Relaxed structures: K0.5Ag0.5TaO3/PbSnO3 on BaTiO3(001)

Each layer is strained to the substrate's lattice, and an alloy is one ordered cell. In a superlattice, the layers' middles were held while the interfaces relaxed.

A superlattice of the two layers (Ag6K5O72Pb13Sn13Ta11), relaxed in r2SCAN:
120
Lattice="5.649 0 0 0 5.649 0 0 -0.212 48.8987" pbc="T T T"
Ta 0.03 0.001 0.02
O 4.473 4.081 0.1
O 0.075 0.094 1.961
Ag 0.057 2.835 1.998
O 2.707 2.782 2.014
K 2.868 5.639 1.981
Ta 2.896 2.822 3.947
O 4.243 4.245 3.912
Ta 0.073 0.007 3.984
O 1.398 1.425 4.037
O 4.228 1.408 3.958
O 1.412 4.26 3.976
K 2.846 0 5.949
O 5.63 -0.013 5.95
O 2.838 2.843 5.947
Ag 0.032 2.829 5.953
Ta 0 0 7.931
O 1.414 1.411 7.93
O 4.237 1.412 7.931
Ta 2.825 2.825 7.931
O 1.412 4.237 7.931
O 4.235 4.238 7.931
O 0 0 9.913
K 2.824 0 9.913
Ag 0 2.824 9.913
O 2.824 2.824 9.913
Ta 0 0 11.896
O 1.414 1.411 11.896
O 4.237 1.412 11.896
Ta 2.825 2.825 11.896
O 1.412 4.237 11.896
O 4.235 4.238 11.895
O 0 0 13.878
K 2.825 0 13.878
Ag 0 2.825 13.878
O 2.825 2.825 13.878
O 1.39 1.421 15.819
Ta 0.054 -0.007 15.862
O 4.214 1.408 15.87
Ta 2.875 2.809 15.865
O 1.398 4.242 15.86
O 4.221 4.239 15.905
K 2.829 0.007 17.837
Ag 0.038 2.833 17.835
O 2.723 2.771 17.845
O 0.045 0.058 17.85
O 4.278 4.171 19.664
Ta 5.634 0.041 19.834
O 4.175 1.338 19.822
Ta 2.835 2.882 19.831
O 1.453 4.262 19.844
O 1.379 1.414 19.956
O 2.995 2.909 21.796
O 5.49 5.466 21.795
Ag 5.613 2.872 21.891
Pb 2.782 0.074 21.951
O 1.141 1.66 23.586
Sn 5.627 -0.016 23.868
O 3.917 1.107 23.903
Sn 2.813 2.829 23.871
O 1.702 4.54 23.874
O 4.449 4 24.13
Pb 2.786 0.001 25.939
O 0.195 0.167 25.954
O 2.597 2.629 25.956
Pb 0.047 2.741 25.993
O 3.977 4.451 27.903
Sn 0.004 -0.04 28.046
O 4.522 1.653 27.999
Sn 2.822 2.771 28.046
O 1.136 3.918 28.074
O 1.68 1.099 28.23
Pb 2.888 -0.113 30.149
Pb 5.593 2.809 30.127
O 3.037 2.866 30.136
O 5.442 5.484 30.137
O 1.135 1.606 32.125
O 1.689 4.431 32.125
Sn 0 -0.082 32.228
Sn 2.825 2.743 32.228
O 3.96 1.055 32.331
O 4.514 3.88 32.331
O 0.221 -0.098 34.312
Pb 2.762 -0.098 34.312
Pb 0.063 2.727 34.312
O 2.604 2.727 34.312
O 4.514 1.574 36.293
O 3.96 4.398 36.293
Sn 0 -0.114 36.396
Sn 2.825 2.71 36.396
O 1.689 1.023 36.498
O 1.135 3.847 36.498
Pb 2.887 -0.13 38.48
O 5.428 -0.13 38.48
O 3.045 2.694 38.48
Pb 5.586 2.694 38.48
O 1.136 1.536 40.43
O 1.686 4.36 40.512
Sn 5.647 -0.151 40.567
O 3.951 0.978 40.64
Sn 2.824 2.675 40.565
O 4.507 3.816 40.685
Pb 2.77 -0.119 42.63
O 0.204 -0.02 42.655
O 2.629 2.515 42.655
Pb 0.064 2.597 42.671
O 3.973 4.33 44.587
Sn 0.012 -0.19 44.746
O 4.54 1.513 44.719
Sn 2.839 2.64 44.735
O 1.137 3.761 44.768
O 1.705 0.948 44.898
Pb 5.605 2.667 46.819
O 3.05 2.788 46.804
O 5.518 5.308 46.83
Pb 2.876 5.398 46.825
O 1.304 1.277 48.69
O 4.156 1.024 48.788
O 1.563 4.196 48.758
Sn 2.85 2.608 48.889
